Relaxed structures from a DFT study of a vacancy of O at the 180° domain wall on (100) in polar orthorhombic (Pca21) HfO2

They can include metastable forms and reference structures, such as a clean host or a free molecule. Learned potentials proposed many of the starting structures, and made any amorphous part.

The defect with the wall at one place (Hf64O127), relaxed in r2SCAN+rVV10:
191
Lattice="5.0433 5.0175 0 -5.0433 5.0175 0 -0.0796 -0.0986 41.7542" pbc="T T T"
Hf 0.08 4.924 0.163
Hf 0.079 9.942 0.164
O -2.813 5.773 0.61
O 2.232 5.773 0.61
O -1.259 3.398 1.255
O -1.259 8.416 1.255
O 1.26 3.589 1.361
O 1.26 8.606 1.361
O -0.491 0.781 1.944
O -0.491 5.799 1.943
Hf -2.422 4.879 2.432
Hf 2.621 4.879 2.432
Hf 0.052 2.557 2.773
Hf 0.051 7.575 2.773
O -3.099 6.615 3.243
O 1.944 6.615 3.243
O -1.186 3.933 3.851
O 3.858 3.933 3.851
O -3.713 3.916 3.978
O 1.33 3.916 3.978
O -0.607 1.576 4.529
O -0.606 6.593 4.529
Hf -2.453 2.551 5.037
Hf -2.453 7.568 5.037
Hf 0.072 4.878 5.385
Hf 0.072 9.895 5.385
O -3.127 5.854 5.885
O 1.916 5.854 5.884
O -1.191 3.505 6.445
O -1.191 8.522 6.445
O 1.33 3.508 6.594
O 1.33 8.525 6.593
O -0.605 0.836 7.15
O -0.605 5.853 7.15
Hf -2.45 4.878 7.653
Hf 2.593 4.878 7.653
Hf 0.073 2.549 7.999
Hf 0.073 7.566 7.999
O -3.123 6.594 8.503
O 1.92 6.594 8.502
O -1.19 3.918 9.057
O 3.853 3.918 9.057
O -3.712 3.923 9.199
O 1.331 3.923 9.199
O -0.591 1.581 9.783
O -0.591 6.598 9.783
Hf -2.449 2.55 10.268
Hf -2.449 7.567 10.268
Hf 0.08 4.874 10.612
Hf 0.08 9.891 10.612
O -3.093 5.825 11.096
O 1.95 5.825 11.096
O -1.197 3.526 11.674
O -1.197 8.544 11.674
O 1.323 3.481 11.784
O 1.323 8.498 11.784
O -0.5 0.788 12.45
O -0.5 5.806 12.45
Hf -2.455 4.886 12.874
Hf 2.588 4.886 12.874
Hf 0.102 2.565 13.206
Hf 0.103 7.583 13.206
O -2.823 6.729 13.598
O 2.22 6.729 13.598
O -1.293 3.789 14.342
O 3.75 3.789 14.342
O -3.815 4.125 14.342
O 1.229 4.125 14.342
O 0.236 1.71 15.085
O 0.236 6.728 15.085
Hf 2.355 2.564 15.479
Hf 2.355 7.581 15.479
Hf -0.131 4.885 15.81
Hf 4.912 4.885 15.81
O -2.087 5.803 16.234
O 2.957 5.804 16.234
O 1.134 3.478 16.899
O 1.134 8.495 16.899
O -1.39 3.524 17.01
O -1.389 8.542 17.01
O 0.507 0.804 17.587
O 0.508 5.821 17.587
Hf -2.667 4.87 18.073
Hf 2.377 4.87 18.073
Hf -0.138 2.546 18.416
Hf -0.137 7.564 18.416
O -1.994 6.593 18.902
O 3.049 6.592 18.902
O -3.917 3.917 19.485
O 1.127 3.917 19.485
O -1.397 3.91 19.63
O 3.647 3.911 19.629
O 0.538 1.57 20.179
O 0.538 6.587 20.179
Hf 2.384 2.542 20.686
Hf 2.384 7.559 20.686
Hf -0.134 4.871 21.031
Hf -0.134 9.889 21.031
O -1.978 5.848 21.535
O 3.066 5.849 21.537
O 1.127 3.499 22.091
O 1.128 8.517 22.09
O -1.394 3.502 22.246
O -1.395 8.519 22.244
O 0.547 0.83 22.792
O 0.548 5.847 22.79
Hf -2.655 4.871 23.302
Hf 2.387 4.87 23.303
Hf -0.133 2.541 23.647
Hf -0.133 7.557 23.644
O -1.971 6.579 24.156
O 3.069 6.581 24.158
O -3.914 3.91 24.704
O 1.128 3.91 24.706
O -1.394 3.908 24.86
O 3.651 3.911 24.856
O 0.548 1.561 25.409
O 0.545 6.582 25.407
Hf -2.655 2.543 25.917
Hf 2.394 2.534 25.919
Hf -0.136 4.869 26.265
Hf -0.134 9.886 26.256
O -1.988 5.833 26.772
O 3.074 5.851 26.768
O 1.126 3.486 27.319
O 1.127 8.522 27.326
O -1.396 3.499 27.479
O -1.395 8.516 27.459
O 0.529 0.81 28.044
O 0.568 5.84 28.011
Hf 2.402 4.869 28.519
Hf -2.668 4.864 28.553
Hf -0.134 2.536 28.866
Hf -0.094 7.566 28.856
O -1.985 6.588 29.386
O 3.091 6.568 29.389
O 1.126 3.924 29.931
O -1.453 3.936 30.086
O 3.716 3.915 30.068
O 0.578 1.552 30.619
O 0.535 6.613 30.622
Hf -2.686 2.556 31.116
Hf 2.411 2.552 31.127
Hf -0.139 4.885 31.485
Hf 4.89 4.907 31.496
O 3.042 5.849 31.984
O -1.958 5.877 32.011
O 1.121 3.512 32.533
O 1.12 8.563 32.489
O -1.4 3.518 32.694
O -1.401 8.531 32.701
O 0.547 5.871 33.232
O 0.543 0.854 33.254
Hf -2.662 4.888 33.748
Hf 2.379 4.883 33.752
Hf -0.145 2.561 34.095
Hf -0.149 7.568 34.093
O -1.976 6.592 34.615
O 3.062 6.594 34.605
O -3.928 3.915 35.136
O 1.116 3.925 35.152
O -1.407 3.93 35.308
O 3.639 3.927 35.308
O 0.538 1.577 35.867
O 0.536 6.591 35.86
Hf -2.668 2.553 36.362
Hf 2.376 2.555 36.368
Hf -0.144 4.883 36.715
Hf 4.899 4.885 36.71
O -1.986 5.86 37.226
O 3.056 5.858 37.222
O 1.116 3.518 37.771
O 1.116 8.537 37.764
O -1.412 3.5 37.9
O -1.411 8.519 37.901
O 0.503 0.818 38.507
O 0.506 5.838 38.506
Hf -2.649 4.876 38.977
Hf 2.396 4.876 38.977
Hf -0.175 2.554 39.318
Hf -0.175 7.572 39.317
O -2.104 6.652 39.808
O 2.939 6.652 39.807
O -3.858 3.844 40.386
O 1.186 3.844 40.388
O -1.338 4.035 40.496
O 3.705 4.035 40.496
O 0.216 1.66 41.14
O 0.216 6.677 41.139
Hf -2.677 2.509 41.586
Hf 2.366 2.509 41.587

The defect with the wall at one place (Hf64O127), relaxed in r2SCAN+rVV10:
191
Lattice="5.0433 5.0175 0 -5.0433 5.0175 0 -0.0796 -0.0986 41.7542" pbc="T T T"
Hf -4.942 4.929 0.165
Hf 0.101 4.928 0.165
O -2.79 5.779 0.612
O 2.253 5.778 0.612
O -1.237 3.405 1.256
O -1.237 8.423 1.256
O 1.283 3.595 1.364
O 1.283 8.613 1.364
O -0.469 0.788 1.945
O -0.469 5.806 1.945
Hf -2.4 4.887 2.434
Hf 2.643 4.887 2.434
Hf 0.074 2.564 2.775
Hf 0.074 7.582 2.775
O -3.079 6.622 3.245
O 1.965 6.622 3.246
O -1.163 3.941 3.852
O 3.88 3.941 3.852
O -3.691 3.923 3.984
O 1.353 3.925 3.982
O -0.588 1.584 4.529
O -0.587 6.602 4.529
Hf -2.431 2.561 5.04
Hf -2.431 7.578 5.039
Hf 0.093 4.888 5.386
Hf 0.094 9.905 5.387
O -3.109 5.867 5.888
O 1.931 5.87 5.89
O -1.17 3.517 6.445
O -1.169 8.533 6.446
O 1.353 3.523 6.6
O 1.353 8.542 6.608
O -0.593 0.852 7.141
O -0.592 5.868 7.145
Hf -2.429 4.893 7.66
Hf 2.615 4.891 7.656
Hf 0.09 2.56 7.997
Hf 0.091 7.575 8.004
O -3.118 6.599 8.509
O 1.928 6.596 8.515
O -1.17 3.93 9.056
O 3.876 3.933 9.055
O -3.69 3.922 9.233
O 1.353 3.932 9.216
O -0.601 1.579 9.752
O -0.596 6.599 9.761
Hf -2.427 2.557 10.276
Hf -2.431 7.585 10.274
Hf -4.955 4.896 10.619
Hf 0.09 4.89 10.616
O -3.118 5.879 11.116
O 1.92 5.878 11.139
O -1.172 3.521 11.665
O -1.173 8.543 11.672
O 1.348 3.518 11.836
O 1.35 8.569 11.879
O -0.616 0.868 12.357
O -0.573 5.856 12.383
Hf -2.421 4.914 12.873
Hf 2.609 4.891 12.883
Hf 0.059 2.559 13.241
Hf 0.112 7.58 13.251
O -3.153 6.576 13.75
O 1.935 6.619 13.747
O -1.245 3.921 14.299
O 3.923 3.941 14.281
O 1.345 3.931 14.437
O -0.589 1.577 14.982
O -0.62 6.574 14.979
Hf -2.478 2.555 15.512
Hf -2.439 7.559 15.502
Hf -4.948 4.87 15.815
Hf 0.068 4.875 15.85
O -3.101 5.833 16.323
O 1.903 5.846 16.357
O -1.178 3.505 16.909
O -1.177 8.523 16.889
O 1.344 3.491 17.049
O 1.343 8.527 17.041
O -0.583 0.822 17.597
O -0.603 5.857 17.601
Hf -2.439 4.874 18.112
Hf 2.607 4.876 18.102
Hf 0.078 2.541 18.449
Hf 0.083 7.567 18.451
O -3.118 6.586 18.957
O 1.929 6.59 18.959
O -1.18 3.918 19.513
O 3.865 3.914 19.508
O -3.702 3.918 19.66
O 1.342 3.918 19.659
O -0.596 1.569 20.218
O -0.593 6.589 20.216
Hf -2.439 2.546 20.723
Hf -2.439 7.565 20.72
Hf -4.958 4.876 21.067
Hf 0.087 4.875 21.065
O -3.111 5.848 21.571
O 1.932 5.848 21.573
O -1.177 3.507 22.125
O -1.178 8.526 22.123
O 1.343 3.501 22.266
O 1.343 8.519 22.267
O -0.579 5.845 22.849
O -0.579 0.826 22.851
Hf -2.436 4.875 23.335
Hf 2.607 4.874 23.336
Hf 0.092 2.55 23.679
Hf 0.092 7.568 23.679
O -3.081 6.617 24.164
O 1.962 6.617 24.164
O -1.184 3.898 24.742
O 3.859 3.897 24.742
O -3.708 3.943 24.852
O 1.335 3.943 24.852
O -0.488 1.619 25.518
O -0.488 6.636 25.518
Hf -2.443 2.538 25.942
Hf -2.443 7.555 25.942
Hf -4.928 4.859 26.273
Hf 0.115 4.859 26.273
O -2.811 5.713 26.666
O 2.232 5.713 26.666
O 1.241 3.299 27.41
O -1.281 3.635 27.41
O 1.241 8.316 27.41
O -1.281 8.652 27.41
O 0.248 0.696 28.153
O 0.248 5.713 28.153
Hf -2.676 4.86 28.547
Hf 2.367 4.86 28.546
Hf -0.119 2.539 28.878
Hf -0.119 7.556 28.878
O -2.075 6.638 29.302
O 2.969 6.638 29.302
O -3.898 3.946 29.967
O 1.146 3.946 29.967
O -1.378 3.9 30.077
O 3.666 3.9 30.077
O 0.519 1.602 30.656
O 0.519 6.62 30.656
Hf -2.655 2.554 31.14
Hf 2.389 2.554 31.14
Hf -0.126 4.878 31.484
Hf 4.917 4.878 31.484
O -1.983 5.848 31.969
O 3.06 5.848 31.969
O 1.138 3.506 32.553
O 1.138 8.524 32.553
O -1.385 3.511 32.695
O -1.385 8.529 32.695
O 0.548 0.836 33.249
O 0.548 5.853 33.249
Hf -2.647 4.881 33.753
Hf 2.396 4.881 33.753
Hf -0.125 2.552 34.099
Hf -0.124 7.57 34.099
O -1.97 6.595 34.602
O 3.073 6.595 34.602
O -3.905 3.924 35.158
O 1.138 3.924 35.158
O -1.383 3.927 35.307
O 3.66 3.927 35.307
O 0.552 1.578 35.867
O 0.552 6.596 35.867
Hf -2.647 2.555 36.367
Hf 2.397 2.555 36.367
Hf -0.122 4.882 36.715
Hf 4.921 4.882 36.715
O -1.968 5.858 37.222
O 3.075 5.858 37.222
O 1.138 3.518 37.773
O 1.138 8.535 37.774
O -1.389 3.501 37.901
O -1.389 8.519 37.901
O 0.524 0.819 38.509
O 0.524 5.837 38.509
Hf -2.627 4.878 38.978
Hf 2.417 4.878 38.978
Hf -0.153 2.556 39.319
Hf -0.152 7.574 39.32
O -2.084 6.655 39.808
O 2.959 6.655 39.808
O -3.835 3.848 40.391
O 1.208 3.848 40.391
O -1.316 4.038 40.496
O 3.727 4.038 40.496
O 0.236 1.665 41.142
O 0.237 6.682 41.142
Hf -2.654 2.514 41.588
Hf 2.389 2.514 41.588

The defect with the wall at one place (Hf64O127), relaxed in r2SCAN+rVV10:
191
Lattice="5.0433 5.0175 0 -5.0433 5.0175 0 -0.0796 -0.0986 41.7542" pbc="T T T"
Hf 0.082 4.918 0.167
Hf 0.082 9.935 0.167
O -2.81 5.766 0.613
O 2.235 5.766 0.613
O -1.256 3.392 1.258
O -1.256 8.41 1.258
O 1.263 3.583 1.365
O 1.263 8.6 1.365
O -0.488 0.774 1.947
O -0.489 5.792 1.946
Hf -2.419 4.873 2.436
Hf 2.624 4.873 2.436
Hf 0.055 2.551 2.777
Hf 0.054 7.568 2.777
O -3.097 6.609 3.246
O 1.947 6.609 3.246
O -1.183 3.926 3.854
O 3.86 3.926 3.854
O -3.71 3.91 3.982
O 1.333 3.91 3.982
O -0.604 1.569 4.533
O -0.604 6.587 4.533
Hf -2.45 2.545 5.04
Hf -2.45 7.562 5.04
Hf 0.074 4.871 5.389
Hf 0.075 9.889 5.389
O -3.125 5.848 5.888
O 1.919 5.848 5.888
O -1.189 3.499 6.448
O -1.189 8.516 6.448
O 1.332 3.502 6.597
O 1.332 8.519 6.597
O -0.603 0.83 7.153
O -0.603 5.847 7.153
Hf -2.448 4.871 7.657
Hf 2.596 4.872 7.656
Hf 0.075 2.542 8.002
Hf 0.075 7.56 8.003
O -3.12 6.588 8.506
O 1.923 6.588 8.506
O -1.188 3.911 9.06
O 3.856 3.911 9.06
O -3.71 3.917 9.203
O 1.333 3.916 9.203
O -0.589 1.574 9.785
O -0.589 6.592 9.786
Hf -2.446 2.544 10.272
Hf -2.446 7.561 10.271
Hf 0.082 4.867 10.614
Hf 0.082 9.886 10.616
O -3.092 5.819 11.1
O 1.952 5.82 11.1
O -1.193 3.519 11.678
O -1.195 8.539 11.677
O 1.326 3.476 11.789
O 1.325 8.493 11.789
O -0.501 0.786 12.455
O -0.498 5.797 12.453
Hf -2.451 4.878 12.876
Hf 2.588 4.882 12.879
Hf 0.111 2.558 13.212
Hf 0.101 7.575 13.208
O -2.816 6.723 13.598
O 2.209 6.722 13.605
O -1.291 3.776 14.344
O 3.754 3.79 14.339
O -3.811 4.118 14.346
O 1.231 4.119 14.351
O 0.246 1.702 15.094
O 0.217 6.724 15.092
Hf 2.368 2.551 15.484
Hf 2.356 7.582 15.481
Hf -0.133 4.875 15.818
Hf -0.127 9.896 15.808
O -2.104 5.781 16.238
O 2.962 5.803 16.229
O 1.138 3.457 16.903
O 1.137 8.495 16.911
O -1.389 3.516 17.015
O -1.386 8.537 16.994
O 0.486 0.777 17.617
O 0.527 5.806 17.581
Hf -2.68 4.856 18.096
Hf 2.393 4.864 18.058
Hf -0.136 2.538 18.409
Hf -0.104 7.564 18.399
O -2.009 6.597 18.901
O 3.065 6.58 18.901
O 1.127 3.929 19.484
O -1.453 3.931 19.625
O 3.712 3.912 19.608
O 0.564 1.562 20.167
O 0.523 6.617 20.167
Hf 2.406 2.551 20.666
Hf 2.354 7.572 20.655
Hf -0.138 4.881 21.025
Hf 4.892 4.903 21.033
O 3.037 5.847 21.515
O -1.965 5.873 21.542
O 1.12 8.557 22.031
O 1.123 3.506 22.077
O -1.4 3.517 22.234
O -1.401 8.532 22.241
O 0.542 0.848 22.792
O 0.547 5.867 22.77
Hf -2.662 4.887 23.287
Hf 2.379 4.882 23.29
Hf -0.141 2.558 23.632
Hf -0.145 7.568 23.63
O 3.066 6.59 24.143
O -1.972 6.588 24.152
O -3.926 3.915 24.674
O 1.118 3.925 24.69
O -1.406 3.923 24.853
O 3.64 3.92 24.853
O 0.547 1.573 25.395
O 0.544 6.588 25.389
Hf -2.664 2.549 25.903
Hf 2.38 2.551 25.909
Hf -0.142 4.883 26.25
Hf 4.901 4.885 26.245
O -1.976 5.864 26.766
O 3.067 5.863 26.763
O 1.118 3.514 27.305
O 1.118 8.533 27.298
O -1.404 3.513 27.468
O -1.403 8.532 27.468
O 0.544 0.844 28.008
O 0.547 5.864 28.006
Hf -2.664 4.882 28.523
Hf 2.38 4.882 28.524
Hf -0.142 2.55 28.864
Hf -0.142 7.568 28.864
O -1.976 6.587 29.381
O 3.067 6.587 29.381
O -3.925 3.918 29.919
O 1.119 3.919 29.92
O -1.403 3.919 30.084
O 3.64 3.919 30.084
O 0.545 1.569 30.624
O 0.545 6.587 30.623
Hf -2.663 2.548 31.139
Hf 2.381 2.548 31.139
Hf -0.141 4.881 31.481
Hf 4.902 4.881 31.481
O -1.977 5.859 31.997
O 3.067 5.859 31.996
O 1.119 3.511 32.536
O 1.119 8.528 32.536
O -1.402 3.509 32.698
O -1.402 8.526 32.698
O 0.544 0.841 33.242
O 0.544 5.859 33.242
Hf -2.662 4.879 33.755
Hf 2.381 4.879 33.755
Hf -0.143 2.548 34.098
Hf -0.143 7.565 34.098
O -1.98 6.588 34.611
O 3.063 6.588 34.611
O -3.924 3.916 35.153
O 1.119 3.916 35.153
O -1.402 3.921 35.309
O 3.641 3.921 35.31
O 0.538 1.569 35.866
O 0.538 6.587 35.866
Hf -2.664 2.548 36.368
Hf 2.379 2.548 36.368
Hf -0.14 4.876 36.716
Hf 4.903 4.876 36.716
O -1.985 5.852 37.226
O 3.059 5.852 37.226
O 1.119 3.511 37.773
O 1.119 8.529 37.773
O -1.408 3.494 37.903
O -1.408 8.512 37.903
O 0.507 0.812 38.51
O 0.507 5.83 38.51
Hf -2.645 4.87 38.98
Hf 2.398 4.869 38.98
Hf -0.172 2.547 39.321
Hf -0.172 7.565 39.321
O -2.102 6.646 39.81
O 2.941 6.646 39.81
O -3.854 3.838 40.391
O 1.189 3.837 40.391
O -1.335 4.028 40.499
O 3.708 4.028 40.498
O 0.218 1.654 41.143
O 0.22 6.671 41.143
Hf -2.673 2.503 41.59
Hf 2.369 2.502 41.59

The defect with the wall at one place (Hf64O127), relaxed in r2SCAN+rVV10:
191
Lattice="5.0433 5.0175 0 -5.0433 5.0175 0 -0.0796 -0.0986 41.7542" pbc="T T T"
Hf 0.083 4.917 0.167
Hf 0.083 9.935 0.167
O -2.81 5.766 0.614
O 2.234 5.766 0.614
O -1.256 3.392 1.258
O -1.256 8.409 1.258
O 1.263 3.582 1.365
O 1.263 8.6 1.365
O -0.489 0.774 1.947
O -0.489 5.792 1.947
Hf -2.42 4.872 2.436
Hf 2.624 4.872 2.436
Hf 0.054 2.55 2.777
Hf 0.054 7.568 2.777
O -3.098 6.608 3.247
O 1.945 6.608 3.247
O -1.183 3.926 3.854
O 3.86 3.926 3.854
O -3.71 3.909 3.983
O 1.333 3.909 3.983
O -0.606 1.568 4.532
O -0.606 6.586 4.532
Hf -2.451 2.544 5.041
Hf -2.451 7.561 5.041
Hf 0.074 4.871 5.389
Hf 0.074 9.889 5.389
O -3.128 5.849 5.89
O 1.915 5.849 5.89
O -1.189 3.498 6.448
O -1.189 8.516 6.448
O 1.332 3.503 6.602
O 1.332 8.52 6.602
O -0.609 0.831 7.148
O -0.609 5.849 7.148
Hf -2.448 4.871 7.659
Hf 2.595 4.871 7.659
Hf 0.072 2.541 8.003
Hf 0.072 7.559 8.003
O -3.13 6.582 8.512
O 1.913 6.581 8.512
O -1.189 3.911 9.06
O 3.854 3.911 9.06
O -3.711 3.912 9.215
O 1.333 3.912 9.215
O -0.606 1.563 9.768
O -0.606 6.581 9.768
Hf -2.45 2.539 10.274
Hf -2.449 7.557 10.274
Hf 0.077 4.87 10.619
Hf 0.076 9.887 10.619
O -3.122 5.841 11.124
O 1.922 5.841 11.126
O -1.186 3.501 11.674
O -1.187 8.518 11.674
O 1.334 3.495 11.821
O 1.332 8.511 11.821
O -0.589 0.82 12.405
O -0.591 5.836 12.403
Hf -2.446 4.865 12.887
Hf 2.599 4.865 12.892
Hf 0.085 2.543 13.231
Hf 0.083 7.558 13.233
O -3.092 6.606 13.714
O 1.951 6.608 13.718
O -1.194 3.887 14.293
O 3.853 3.886 14.291
O -3.717 3.932 14.406
O 1.327 3.931 14.409
O -0.497 1.612 15.077
O -0.504 6.619 15.074
Hf -2.449 2.533 15.493
Hf -2.453 7.535 15.497
Hf 0.106 4.846 15.83
Hf -4.932 4.853 15.825
O -2.853 5.699 16.22
O 2.23 5.704 16.211
O -1.292 8.645 16.947
O 1.229 3.277 16.962
O -1.295 3.63 16.963
O 1.231 8.307 16.966
O 0.238 0.658 17.744
O 0.267 5.691 17.708
Hf -2.721 4.84 18.121
Hf 2.364 4.85 18.083
Hf -0.135 2.527 18.419
Hf -0.101 7.55 18.41
O 2.967 6.625 18.838
O -2.096 6.625 18.857
O 1.133 3.943 19.514
O -1.447 3.91 19.622
O 3.714 3.893 19.609
O 0.526 1.591 20.192
O 0.497 6.64 20.197
Hf 2.397 2.553 20.67
Hf 2.347 7.573 20.66
Hf -0.144 4.878 21.024
Hf 4.893 4.897 21.027
O 3.026 5.837 21.492
O -1.983 5.862 21.524
O 1.121 8.557 22.037
O 1.122 3.505 22.086
O -1.402 3.517 22.235
O -1.401 8.532 22.239
O 0.532 0.843 22.793
O 0.54 5.863 22.773
Hf -2.665 4.887 23.287
Hf 2.378 4.881 23.287
Hf -0.141 2.558 23.633
Hf -0.146 7.568 23.63
O -1.977 6.591 24.145
O 3.06 6.592 24.136
O -3.925 3.916 24.675
O 1.12 3.927 24.692
O -1.405 3.923 24.852
O 3.641 3.92 24.851
O 0.545 1.575 25.395
O 0.541 6.59 25.389
Hf -2.664 2.549 25.902
Hf 2.38 2.552 25.908
Hf -0.142 4.883 26.249
Hf 4.902 4.885 26.245
O -1.976 5.864 26.764
O 3.067 5.862 26.76
O 1.119 3.513 27.305
O 1.119 8.532 27.297
O -1.403 3.513 27.467
O -1.402 8.532 27.467
O 0.544 0.843 28.007
O 0.548 5.863 28.006
Hf -2.663 4.882 28.522
Hf 2.381 4.882 28.523
Hf -0.141 2.55 28.864
Hf -0.141 7.568 28.863
O -1.975 6.587 29.379
O 3.068 6.588 29.379
O -3.924 3.918 29.918
O 1.12 3.919 29.92
O -1.402 3.919 30.083
O 3.641 3.919 30.083
O 0.546 1.569 30.623
O 0.546 6.587 30.623
Hf -2.662 2.548 31.139
Hf 2.382 2.548 31.139
Hf -0.14 4.881 31.481
Hf 4.903 4.881 31.481
O -1.976 5.859 31.996
O 3.067 5.859 31.996
O 1.12 3.511 32.536
O 1.12 8.529 32.536
O -1.401 3.509 32.698
O -1.401 8.526 32.698
O 0.544 0.842 33.242
O 0.545 5.859 33.242
Hf -2.661 4.879 33.755
Hf 2.382 4.879 33.755
Hf -0.142 2.548 34.098
Hf -0.142 7.565 34.098
O -1.979 6.588 34.611
O 3.064 6.588 34.611
O -3.923 3.916 35.153
O 1.12 3.916 35.153
O -1.401 3.921 35.309
O 3.642 3.921 35.309
O 0.539 1.569 35.866
O 0.539 6.587 35.866
Hf -2.664 2.548 36.368
Hf 2.379 2.548 36.368
Hf -0.14 4.876 36.716
Hf 4.903 4.876 36.716
O -1.984 5.852 37.226
O 3.059 5.852 37.226
O 1.119 3.511 37.773
O 1.119 8.529 37.773
O -1.408 3.494 37.903
O -1.408 8.512 37.903
O 0.507 0.812 38.51
O 0.507 5.83 38.51
Hf -2.645 4.869 38.98
Hf 2.398 4.869 38.98
Hf -0.171 2.547 39.321
Hf -0.171 7.565 39.321
O -2.102 6.645 39.811
O 2.942 6.645 39.81
O -3.854 3.838 40.391
O 1.189 3.838 40.392
O -1.335 4.028 40.499
O 3.708 4.028 40.499
O 0.219 1.653 41.143
O 0.219 6.671 41.143
Hf -2.674 2.502 41.59
Hf 2.37 2.502 41.59

The defect with the wall at one place (Hf64O127), relaxed in r2SCAN+rVV10:
191
Lattice="5.0433 5.0175 0 -5.0433 5.0175 0 -0.0796 -0.0986 41.7542" pbc="T T T"
Hf 0.084 4.918 0.165
Hf 0.084 9.936 0.165
O -2.808 5.767 0.611
O 2.236 5.767 0.611
O -1.255 3.393 1.256
O -1.255 8.411 1.256
O 1.265 3.584 1.363
O 1.265 8.601 1.363
O -0.487 0.776 1.945
O -0.487 5.794 1.944
Hf -2.418 4.875 2.434
Hf 2.625 4.875 2.434
Hf 0.056 2.553 2.774
Hf 0.055 7.57 2.774
O -3.096 6.61 3.244
O 1.947 6.611 3.244
O -1.181 3.929 3.851
O 3.862 3.929 3.851
O -3.709 3.912 3.98
O 1.335 3.912 3.98
O -0.605 1.572 4.528
O -0.605 6.589 4.528
Hf -2.449 2.547 5.037
Hf -2.449 7.565 5.037
Hf 0.075 4.875 5.385
Hf 0.075 9.892 5.385
O -3.127 5.854 5.887
O 1.916 5.854 5.887
O -1.188 3.502 6.444
O -1.188 8.52 6.444
O 1.335 3.508 6.598
O 1.334 8.526 6.598
O -0.608 0.836 7.142
O -0.608 5.853 7.142
Hf -2.447 4.877 7.655
Hf 2.597 4.877 7.654
Hf 0.073 2.546 7.997
Hf 0.073 7.563 7.998
O -3.131 6.585 8.508
O 1.913 6.585 8.509
O -1.187 3.917 9.055
O 3.856 3.917 9.055
O -3.708 3.915 9.213
O 1.335 3.916 9.213
O -0.61 1.568 9.758
O -0.609 6.585 9.758
Hf -2.448 2.546 10.27
Hf -2.448 7.563 10.27
Hf 0.074 4.877 10.612
Hf 0.075 9.895 10.613
O -3.128 5.853 11.123
O 1.913 5.855 11.125
O -1.186 3.507 11.67
O -1.185 8.525 11.668
O 1.335 3.505 11.824
O 1.335 8.524 11.828
O -0.604 0.837 12.377
O -0.605 5.853 12.379
Hf -2.447 4.877 12.886
Hf 2.597 4.876 12.883
Hf 0.078 2.547 13.228
Hf 0.08 7.562 13.228
O -3.121 6.593 13.731
O 1.925 6.592 13.735
O -1.185 3.915 14.287
O 3.861 3.915 14.28
O -3.707 3.916 14.437
O 1.336 3.923 14.43
O -0.592 1.577 15.009
O -0.584 6.596 15.014
Hf -2.445 2.547 15.498
Hf -2.442 7.57 15.495
Hf -4.958 4.875 15.84
Hf 0.085 4.873 15.844
O -3.085 5.827 16.311
O 1.958 5.823 16.325
O -1.193 3.514 16.903
O -1.192 8.545 16.897
O 1.327 3.472 17.017
O 1.329 8.52 17.044
O -0.487 0.785 17.677
O -0.471 5.781 17.689
Hf -2.448 4.888 18.085
Hf 2.594 4.882 18.099
Hf 0.093 2.567 18.434
Hf 0.115 7.586 18.447
O -2.818 6.718 18.833
O 2.228 6.72 18.824
O -1.343 3.805 19.578
O 3.798 3.805 19.56
O 1.227 4.111 19.569
O 0.23 1.7 20.305
O 0.225 6.72 20.315
Hf 2.362 2.567 20.705
Hf 2.34 7.585 20.692
Hf -0.139 4.882 21.04
Hf 4.904 4.888 21.053
O 2.926 5.781 21.45
O -2.103 5.802 21.461
O 1.128 3.472 22.121
O 1.126 8.52 22.094
O -1.396 3.527 22.241
O -1.395 8.532 22.235
O 0.497 0.809 22.827
O 0.497 5.823 22.813
Hf -2.673 4.875 23.298
Hf 2.37 4.873 23.294
Hf -0.146 2.552 23.643
Hf -0.144 7.564 23.64
O -1.996 6.594 24.129
O 3.039 6.596 24.125
O -3.924 3.916 24.701
O 1.119 3.922 24.708
O -1.406 3.914 24.858
O 3.641 3.914 24.851
O 0.533 1.574 25.407
O 0.53 6.591 25.403
Hf -2.668 2.544 25.911
Hf 2.377 2.547 25.911
Hf -0.142 4.875 26.255
Hf 4.902 4.877 26.253
O -1.984 5.854 26.762
O 3.06 5.852 26.76
O 1.12 3.504 27.314
O 1.12 8.523 27.31
O -1.403 3.507 27.471
O -1.402 8.524 27.469
O 0.54 0.834 28.014
O 0.543 5.854 28.013
Hf -2.663 4.877 28.526
Hf 2.381 4.876 28.526
Hf -0.14 2.544 28.869
Hf -0.141 7.562 28.868
O -1.977 6.583 29.381
O 3.066 6.583 29.381
O -3.923 3.914 29.924
O 1.12 3.915 29.925
O -1.402 3.914 30.086
O 3.642 3.914 30.085
O 0.545 1.566 30.628
O 0.545 6.583 30.627
Hf -2.662 2.544 31.142
Hf 2.382 2.544 31.142
Hf -0.14 4.876 31.484
Hf 4.903 4.876 31.484
O -1.976 5.855 31.998
O 3.067 5.855 31.998
O 1.121 3.507 32.54
O 1.121 8.524 32.54
O -1.401 3.505 32.7
O -1.401 8.522 32.7
O 0.544 0.837 33.245
O 0.545 5.855 33.245
Hf -2.661 4.876 33.756
Hf 2.383 4.876 33.757
Hf -0.141 2.545 34.1
Hf -0.141 7.562 34.099
O -1.979 6.585 34.612
O 3.064 6.585 34.612
O -3.923 3.913 35.155
O 1.121 3.913 35.155
O -1.4 3.919 35.31
O 3.643 3.919 35.31
O 0.54 1.567 35.867
O 0.539 6.585 35.867
Hf -2.663 2.547 36.369
Hf 2.38 2.546 36.369
Hf -0.139 4.874 36.717
Hf 4.904 4.874 36.716
O -1.983 5.85 37.226
O 3.06 5.85 37.226
O 1.12 3.51 37.773
O 1.12 8.527 37.773
O -1.407 3.493 37.903
O -1.407 8.51 37.903
O 0.508 0.811 38.51
O 0.508 5.829 38.51
Hf -2.644 4.869 38.98
Hf 2.4 4.869 38.98
Hf -0.17 2.546 39.32
Hf -0.17 7.564 39.321
O -2.101 6.646 39.809
O 2.942 6.645 39.809
O -3.853 3.838 40.391
O 1.19 3.838 40.391
O -1.334 4.028 40.498
O 3.71 4.028 40.498
O 0.219 1.654 41.143
O 0.22 6.672 41.143
Hf -2.672 2.503 41.589
Hf 2.371 2.503 41.589
